Relaxed surfaces of HfSnS3 (P21/c)

Miller indices refer to the conventional cell with roughly a = 6.7 Å, b = 9.7 Å, c = 7.4 Å, beta = 106.0°. A slab's termination, or an adsorbate's site, needn't be the most stable one. Unless it was free, the lattice is the bulk crystal's, which may come from another functional.

A (100) slab (8 Hf, 24 S and 8 Sn atoms), relaxed in r2SCAN:
40
Lattice="7.4013 0 0 0 9.7792 0 0 0 26.8866" pbc="T T F"
Sn 3.71 2.049 7.742
Sn 0.01 2.841 7.742
S 0.022 5.315 8.542
S 3.698 5.312 8.529
S 3.723 9.354 8.542
S 7.399 9.357 8.529
S 1.858 2.431 9.508
S 5.558 2.459 9.508
Hf 1.962 4.947 10.212
Hf 5.47 5.004 10.202
Hf 1.769 9.665 10.202
Hf 5.663 9.722 10.212
S 1.857 7.314 11.089
S 5.558 7.355 11.089
S 0.024 0.475 11.887
S 3.687 0.456 11.91
S 3.724 4.415 11.887
S 7.387 4.433 11.91
Sn 0.016 6.805 13.053
Sn 3.717 7.864 13.053
Sn 1.814 1.915 13.834
Sn 5.514 2.975 13.834
S 5.544 5.346 14.977
S 1.806 5.365 15
S 1.844 9.323 14.977
S 5.507 9.304 15
S 7.374 2.424 15.798
S 3.673 2.465 15.798
Hf 3.761 0.114 16.685
Hf 7.269 0.057 16.675
Hf 0.061 4.776 16.685
Hf 3.568 4.832 16.675
S 3.673 7.349 17.378
S 7.373 7.32 17.378
S 1.808 0.426 18.345
S 5.508 4.464 18.345
S 5.533 0.422 18.357
S 1.832 4.467 18.357
Sn 5.521 6.939 19.145
Sn 1.82 7.73 19.145

A (210) slab (16 Hf, 48 S and 16 Sn atoms), relaxed in r2SCAN with the first 39 atoms held:
80
Lattice="7.4013 0 0 1.871 20.6034 0 0 0 29.1592" pbc="T T F"
S 3.721 9.393 11.834
S 7.383 9.356 11.836
Sn 7.401 12.869 11.913
Hf 1.937 4.608 12.037
Hf 5.465 4.675 12.036
Sn 1.872 17.017 12.16
S 1.889 20.53 12.236
S 5.551 20.493 12.239
Sn 5.572 17.847 12.435
S 3.719 3.663 13.474
S 7.381 3.691 13.498
S 1.849 6.693 13.559
S 5.55 6.728 13.571
Hf 1.764 9.257 13.553
Hf 5.637 9.309 13.594
S 1.852 11.838 13.577
S 5.552 11.873 13.589
S 7.422 14.875 13.65
S 3.682 14.903 13.674
Sn 1.829 0.719 14.713
S 7.383 18.64 14.911
S 3.721 18.677 14.909
Sn 5.53 1.549 14.988
Hf 1.937 13.892 15.112
Hf 5.465 13.958 15.111
Sn 7.402 5.697 15.235
S 3.68 9.173 15.314
S 7.42 9.21 15.311
Sn 3.701 6.527 15.509
S 3.719 12.946 16.549
S 7.381 12.975 16.573
S 1.849 15.976 16.634
S 5.55 16.012 16.646
Hf 1.764 18.54 16.628
S 7.382 0.518 16.652
S 3.681 0.553 16.663
S 1.811 3.583 16.749
S 5.551 3.555 16.725
Hf 5.637 18.593 16.669
S 1.886 15.957 7.35
S 5.563 16.913 7.534
S 3.713 0.104 8.766
S 7.391 0.056 8.754
Sn 3.708 2.718 8.768
Hf 3.794 15.967 8.896
Hf 7.373 16 8.892
Sn 7.4 3.529 9.005
S 5.607 14.507 9.844
S 3.72 17.939 10.434
S 7.419 17.968 10.446
Hf 3.628 20.507 10.438
S 1.832 2.499 10.54
S 3.685 5.482 10.534
S 1.848 15.006 10.513
Hf 7.526 20.54 10.464
S 5.57 2.522 10.555
S 7.414 5.562 10.564
Sn 3.701 11.954 11.732
Sn 1.84 10.001 17.997
Sn 5.539 10.05 18.022
S 1.852 7.411 18.091
S 5.531 7.453 18.063
Hf 3.596 2.625 18.209
Hf 7.459 2.576 18.212
Sn 7.396 15.042 18.177
S 7.418 18.374 18.359
S 3.686 18.455 18.39
Sn 3.696 15.91 18.478
S 3.704 4.802 19.587
S 7.366 4.783 19.585
S 1.842 1.749 19.706
S 5.519 1.74 19.673
Hf 3.723 7.525 19.913
Hf 7.354 7.498 19.902
S 7.398 9.948 19.89
S 3.684 9.969 19.897
Sn 5.534 3.93 21.188
Sn 1.834 4.415 21.327
S 5.544 7.097 21.528
S 1.833 7.083 21.558

A (110) slab (8 Hf, 24 S and 8 Sn atoms), relaxed in r2SCAN with the first 12 atoms held:
40
Lattice="7.4013 0 0 1.871 11.7304 0 0 0 25.9199" pbc="T T F"
Hf 1.937 4.044 11.85
Hf 5.465 4.108 11.866
S 3.721 8.715 12.908
S 7.383 8.679 12.901
S 3.719 2.755 12.988
S 7.381 2.776 13.019
Sn 3.7 11.32 13.413
Sn 5.53 0.318 13.895
S 1.849 5.657 13.865
S 5.55 5.688 13.886
Hf 1.764 8.133 14.532
Hf 5.637 8.172 14.585
S 3.698 0.589 7.455
S 7.384 0.615 7.497
S 3.712 9.109 8.292
S 7.408 9.137 8.312
Sn 3.695 3.092 8.355
Sn 7.393 3.421 8.569
Hf 3.684 11.457 8.937
Hf 7.441 11.492 8.966
S 1.836 2.284 9.962
S 5.551 2.304 9.975
Sn 1.857 8.513 10.082
Sn 5.563 8.552 10.111
S 3.685 5.296 10.613
S 7.41 5.256 10.635
S 1.874 11.045 10.729
S 5.543 11.089 10.712
Sn 7.368 4.139 15.244
S 1.852 10.655 15.258
S 5.548 10.69 15.279
Sn 3.692 5.124 15.63
S 5.559 1.84 16.002
S 3.689 7.654 16.198
S 7.414 7.651 16.18
S 1.78 2.093 16.691
Hf 3.595 0.443 17.279
Hf 7.423 0.399 17.268
S 3.707 10.944 18.385
S 7.377 11.72 18.743

A (120) slab (12 Hf, 36 S and 12 Sn atoms), relaxed in r2SCAN:
60
Lattice="7.4013 0 0 -3.6594 16.233 0 0 0 25.7736" pbc="T T F"
S 0.014 3.124 7.247
S 3.713 3.055 7.241
S 1.861 6.364 7.614
S 5.57 6.362 7.618
S 3.731 14.527 7.944
S 0.032 15.023 8.478
Sn 1.846 1.885 8.679
Sn 5.585 1.88 8.671
Hf 0.007 5.092 8.704
Hf 3.722 5.051 8.662
S 0.029 11.716 8.891
Hf -1.756 13.447 9.087
Hf 1.818 13.446 9.086
Sn 1.868 8.558 9.419
Sn -1.833 8.628 9.484
S 3.732 11.679 9.648
S 1.884 4.029 10.202
S 5.548 4.018 10.202
S 0.014 7.102 10.547
S 3.724 7.082 10.527
S 0.001 0.983 11.467
S 3.701 1.028 11.472
S -1.793 14.042 11.497
S 1.862 14.046 11.494
S -1.836 9.675 12.102
S 1.879 9.675 12.101
Sn 3.734 12.198 12.163
Sn 3.703 3.381 12.548
Hf 1.747 -0.001 12.887
Hf 5.654 0.001 12.887
Hf 0.034 8.142 12.909
Hf 3.708 8.091 12.865
Sn 0.039 12.852 13.226
Sn 0.008 4.035 13.611
S 1.863 6.558 13.673
S 5.578 6.558 13.671
S 1.88 2.187 14.279
S 5.535 2.191 14.277
S 0.041 15.205 14.302
S 3.741 15.25 14.306
S 3.728 9.131 15.226
S 0.018 9.151 15.246
S -1.806 12.215 15.571
S 1.858 12.204 15.571
S 0.01 4.554 16.126
Sn 5.575 7.605 16.289
Sn 1.874 7.675 16.355
Hf 1.924 2.787 16.687
Hf 5.498 2.786 16.686
S 3.713 4.517 16.882
Hf 3.735 11.141 17.069
Hf 0.02 11.182 17.112
Sn 1.896 14.348 17.094
Sn -1.843 14.353 17.103
S 3.71 1.21 17.296
S 0.011 1.706 17.83
S -1.828 9.871 18.156
S 1.881 9.869 18.159
S 3.728 13.109 18.526
S 0.029 13.178 18.533
